Relaxed structures: Pm-3m RuAl(111) on Fm-3m KI(100)

5 cells of RuAl(111) on 3 of KI(100), with [1-21] along [001]; the film is strained by −0.1% and −3.9% in the plane and +1.7% along its normal. The learned potential PET-MAD placed the film on the substrate, for up to three pairs of terminations. DFT then relaxed up to 6 Å on each side of the interface, with the rest of the substrate held and the rest of the film rigid, and the same atoms of each slab alone.

The interface (35 Al, 18 I, 18 K and 35 Ru atoms), relaxed in r2SCAN+rVV10:
106
Lattice="4.9589 4.9589 0 -9.9177 4.9589 0 0 0 44.8" pbc="T T F"
I 0.001 0.001 6.89
K -2.477 2.482 6.925
K 2.482 2.482 6.925
I -4.957 4.96 6.89
I 0.001 4.96 6.89
K -2.477 7.441 6.925
I -2.483 2.48 10.413
I 2.476 2.48 10.413
K -9.906 4.968 10.396
K -4.947 4.968 10.396
K 0.012 4.968 10.396
I -2.483 7.439 10.413
I 0 0 13.91
K -2.479 2.479 13.91
K 2.479 2.479 13.91
I -4.959 4.959 13.91
I 0 4.959 13.91
K -2.479 7.438 13.91
K 0 0 17.416
I -2.479 2.479 17.416
I 2.479 2.479 17.416
K -4.959 4.959 17.416
K 0 4.959 17.416
I -2.479 7.438 17.416
K -2.439 7.499 20.82
I -0.041 4.904 20.852
I 4.88 4.921 20.897
I -4.9 5.012 20.915
K -2.542 2.435 20.997
K -7.494 7.368 20.972
K -0.256 4.835 24.245
I -2.187 7.602 24.2
K -4.955 9.529 24.337
K -4.867 5.176 24.44
I 2.204 2.365 24.605
I -2.468 2.247 24.807
Ru -0.029 1.721 26.727
Ru -6.872 3.55 26.815
Ru -2.745 4.293 26.764
Ru 1.285 5.603 26.817
Ru -5.902 7.482 26.793
Al -7.612 5.882 27.613
Al -3.521 6.702 27.553
Al -4.538 2.848 27.67
Al -0.456 3.946 27.67
Al 3.491 4.85 27.683
Ru -5.267 5.143 28.36
Ru -1.237 6.15 28.43
Ru -4.162 9.039 28.372
Ru -2.166 2.208 28.527
Ru 1.763 3.218 28.476
Al 0.131 1.493 29.301
Al -2.913 4.505 29.323
Al -6.847 3.475 29.396
Al 1.094 5.51 29.364
Al -5.864 7.456 29.354
Ru -4.537 2.834 30.225
Ru -0.581 3.815 30.214
Ru 3.413 4.817 30.224
Ru -7.525 5.799 30.197
Ru -3.565 6.778 30.182
Al -2.229 2.161 31.102
Al 1.741 3.154 31.069
Al -5.22 5.138 31.053
Al -1.25 6.132 31.057
Al -4.204 9.085 31.053
Ru 0.091 1.489 31.919
Ru -6.866 3.474 31.945
Ru -2.9 4.478 31.926
Ru 1.066 5.461 31.935
Ru -5.87 7.443 31.933
Al -4.552 2.809 32.828
Al -0.585 3.801 32.828
Al 3.382 4.793 32.828
Al -7.527 5.785 32.828
Al -3.56 6.776 32.828
Ru -2.242 2.143 33.692
Ru 1.725 3.135 33.692
Ru -5.218 5.119 33.692
Ru -1.251 6.11 33.692
Ru -4.226 9.085 33.692
Al 0.069 1.479 34.565
Al -6.873 3.463 34.565
Al -2.906 4.455 34.565
Al 1.061 5.446 34.565
Al -5.882 7.43 34.565
Ru -4.561 2.799 35.431
Ru -0.594 3.79 35.431
Ru 3.373 4.782 35.431
Ru -7.537 5.774 35.431
Ru -3.57 6.766 35.431
Al -2.256 2.131 36.271
Al 1.711 3.122 36.271
Al -5.231 5.106 36.271
Al -1.264 6.098 36.271
Al -4.24 9.073 36.271
Ru 0.058 1.469 37.223
Ru -6.884 3.453 37.223
Ru -2.917 4.445 37.223
Ru 1.05 5.436 37.223
Ru -5.892 7.42 37.223
Al -4.594 2.768 37.95
Al -0.627 3.76 37.95
Al 3.34 4.752 37.95
Al -7.569 5.744 37.95
Al -3.602 6.736 37.95

The strained slab of Pm-3m RuAl(111) alone (35 Al and 35 Ru atoms), relaxed in r2SCAN+rVV10:
70
Lattice="4.9589 4.9589 0 -9.9177 4.9589 0 0 0 25.6" pbc="T T F"
Ru 0.141 1.568 7.224
Ru -6.801 3.55 7.224
Ru -2.836 4.543 7.223
Ru 1.131 5.532 7.222
Ru -5.812 7.519 7.223
Al -4.504 2.864 8.007
Al -0.54 3.858 8.007
Al 3.428 4.85 8.006
Al -7.481 5.84 8.007
Al -3.515 6.833 8.007
Ru -2.208 2.184 8.818
Ru 1.758 3.175 8.817
Ru -5.184 5.158 8.816
Ru -1.218 6.151 8.817
Ru -4.193 9.126 8.817
Al 0.101 1.517 9.727
Al -6.843 3.501 9.728
Al -2.875 4.492 9.727
Al 1.092 5.485 9.726
Al -5.85 7.468 9.726
Ru -4.535 2.833 10.586
Ru -0.567 3.825 10.586
Ru 3.399 4.816 10.586
Ru -7.51 5.808 10.586
Ru -3.543 6.8 10.586
Al -2.224 2.166 11.449
Al 1.743 3.158 11.449
Al -5.199 5.141 11.449
Al -1.233 6.133 11.449
Al -4.208 9.108 11.449
Ru 0.087 1.499 12.309
Ru -6.856 3.482 12.309
Ru -2.889 4.474 12.308
Ru 1.079 5.466 12.308
Ru -5.864 7.449 12.308
Al -4.545 2.817 13.209
Al -0.578 3.809 13.209
Al 3.389 4.801 13.209
Al -7.52 5.793 13.209
Al -3.553 6.785 13.209
Ru -2.235 2.151 14.073
Ru 1.732 3.143 14.073
Ru -5.211 5.127 14.073
Ru -1.244 6.118 14.073
Ru -4.219 9.094 14.073
Al 0.076 1.487 14.946
Al -6.866 3.471 14.946
Al -2.899 4.463 14.946
Al 1.068 5.454 14.946
Al -5.875 7.438 14.946
Ru -4.554 2.807 15.811
Ru -0.587 3.798 15.811
Ru 3.38 4.79 15.811
Ru -7.53 5.782 15.811
Ru -3.563 6.774 15.811
Al -2.249 2.139 16.651
Al 1.718 3.13 16.651
Al -5.224 5.114 16.651
Al -1.257 6.106 16.651
Al -4.232 9.081 16.651
Ru 0.066 1.477 17.603
Ru -6.877 3.461 17.603
Ru -2.91 4.453 17.603
Ru 1.057 5.444 17.603
Ru -5.885 7.428 17.603
Al -4.587 2.776 18.331
Al -0.62 3.768 18.331
Al 3.347 4.76 18.331
Al -7.562 5.752 18.331
Al -3.595 6.744 18.331

The interface (35 Al, 18 I, 18 K and 35 Ru atoms), relaxed in r2SCAN+rVV10:
106
Lattice="4.9589 4.9589 0 -9.9177 4.9589 0 0 0 44.8" pbc="T T F"
I 0.001 0.001 6.637
I -4.957 4.96 6.637
I 0.001 4.96 6.637
K -2.477 2.482 6.672
K 2.482 2.482 6.672
K -2.477 7.441 6.672
K -9.906 4.968 10.144
K -4.947 4.968 10.144
K 0.012 4.968 10.144
I -2.483 2.48 10.16
I 2.476 2.48 10.16
I -2.483 7.439 10.16
I 0 0 13.657
K -2.479 2.479 13.657
K 2.479 2.479 13.657
I -4.959 4.959 13.657
I 0 4.959 13.657
K -2.479 7.438 13.657
K 0 0 17.164
I -2.479 2.479 17.164
I 2.479 2.479 17.164
K -4.959 4.959 17.164
K 0 4.959 17.164
I -2.479 7.438 17.164
K -2.552 2.465 20.61
K -2.543 7.391 20.575
I -0.024 0.018 20.685
K 2.461 2.498 20.706
I -5.057 4.941 20.657
I -0.04 4.909 20.661
I -2.733 7.4 23.936
I -2.543 2.313 24.021
K 0.049 0.092 24.195
K -5.029 4.769 24.192
K -0.254 5.018 24.187
I 2.39 2.549 24.768
Al -4.254 2.143 27.111
Al -3.071 5.987 27.094
Al -0.257 3.04 27.168
Al 3.798 4.051 27.215
Al -7.128 4.936 27.156
Ru 2.078 2.327 27.642
Ru -1.921 1.352 27.829
Ru -4.836 4.404 27.852
Ru -0.831 5.319 27.862
Ru -3.87 8.27 27.867
Al 0.436 0.702 28.792
Al -2.53 3.692 28.81
Al 1.438 4.645 28.819
Al -5.534 6.659 28.822
Al -1.52 7.652 28.805
Ru -0.218 2.988 29.632
Ru -7.186 5.003 29.628
Ru -3.188 5.994 29.631
Ru 0.77 6.989 29.631
Ru 3.719 3.987 29.65
Al -1.891 1.353 30.497
Al 2.074 2.332 30.496
Al -4.853 4.339 30.501
Al -0.883 5.324 30.502
Al -3.865 8.291 30.505
Ru 0.418 0.679 31.384
Ru -2.538 3.667 31.391
Ru 1.42 4.65 31.389
Ru -5.526 6.643 31.39
Ru -1.55 7.642 31.392
Al -0.238 2.991 32.235
Al 3.725 3.987 32.245
Al -7.185 4.982 32.234
Al -3.213 5.974 32.225
Al 0.757 6.964 32.227
Ru -1.895 1.339 33.142
Ru 2.072 2.331 33.142
Ru -4.87 4.314 33.142
Ru -0.903 5.306 33.142
Ru -3.879 8.281 33.142
Al 0.416 0.674 34.014
Al -2.56 3.65 34.014
Al 1.408 4.641 34.014
Al -5.535 6.625 34.014
Al -1.568 7.617 34.014
Ru -0.249 2.984 34.857
Ru 3.718 3.975 34.857
Ru -7.191 4.967 34.857
Ru -3.224 5.959 34.857
Ru 0.743 6.951 34.857
Al -1.908 1.326 35.726
Al 2.059 2.317 35.726
Al -4.884 4.301 35.726
Al -0.917 5.293 35.726
Al -3.892 8.268 35.726
Ru 0.4 0.659 36.652
Ru -2.575 3.635 36.652
Ru 1.392 4.627 36.652
Ru -5.551 6.61 36.652
Ru -1.583 7.602 36.652
Al -0.273 2.962 37.458
Al 3.694 3.954 37.458
Al -7.215 4.946 37.458
Al -3.248 5.938 37.458
Al 0.719 6.93 37.458
Ru -1.938 1.294 38.202
Ru 2.029 2.286 38.202
Ru -4.914 4.27 38.202
Ru -0.947 5.262 38.202
Ru -3.922 8.237 38.202

The strained slab of Pm-3m RuAl(111) alone (35 Al and 35 Ru atoms), relaxed in r2SCAN+rVV10:
70
Lattice="4.9589 4.9589 0 -9.9177 4.9589 0 0 0 25.6" pbc="T T F"
Al -0.202 3.038 7.265
Al 3.765 4.029 7.265
Al -7.144 5.021 7.265
Al -3.177 6.013 7.265
Al 0.79 7.005 7.265
Ru -1.881 1.357 7.971
Ru 2.086 2.348 7.971
Ru -4.856 4.332 7.971
Ru -0.889 5.324 7.971
Ru -3.864 8.299 7.971
Al 0.434 0.698 8.944
Al -2.541 3.674 8.944
Al 1.426 4.665 8.944
Al -5.516 6.649 8.944
Al -1.549 7.641 8.944
Ru -0.237 3.003 9.77
Ru 3.73 3.995 9.77
Ru -7.18 4.987 9.77
Ru -3.213 5.979 9.77
Ru 0.754 6.97 9.77
Al -1.892 1.348 10.627
Al 2.075 2.34 10.627
Al -4.867 4.323 10.627
Al -0.9 5.315 10.627
Al -3.876 8.29 10.627
Ru 0.42 0.685 11.517
Ru -2.555 3.66 11.517
Ru 1.412 4.652 11.517
Ru -5.531 6.636 11.517
Ru -1.564 7.627 11.517
Al -0.247 2.993 12.365
Al 3.72 3.984 12.365
Al -7.19 4.976 12.365
Al -3.223 5.968 12.365
Al 0.744 6.96 12.365
Ru -1.904 1.335 13.27
Ru 2.063 2.327 13.27
Ru -4.879 4.311 13.27
Ru -0.912 5.303 13.27
Ru -3.887 8.278 13.27
Al 0.407 0.671 14.142
Al -2.568 3.646 14.142
Al 1.399 4.638 14.142
Al -5.543 6.622 14.142
Al -1.576 7.613 14.142
Ru -0.257 2.98 14.985
Ru 3.71 3.972 14.985
Ru -7.2 4.964 14.985
Ru -3.233 5.955 14.985
Ru 0.734 6.947 14.985
Al -1.917 1.322 15.854
Al 2.05 2.314 15.854
Al -4.893 4.298 15.854
Al -0.926 5.289 15.854
Al -3.901 8.265 15.854
Ru 0.391 0.656 16.78
Ru -2.584 3.631 16.78
Ru 1.383 4.623 16.78
Ru -5.559 6.607 16.78
Ru -1.592 7.598 16.78
Al -0.281 2.959 17.586
Al 3.686 3.951 17.586
Al -7.224 4.943 17.586
Al -3.257 5.934 17.586
Al 0.71 6.926 17.586
Ru -1.947 1.291 18.33
Ru 2.02 2.283 18.33
Ru -4.922 4.266 18.33
Ru -0.955 5.258 18.33
Ru -3.931 8.233 18.33
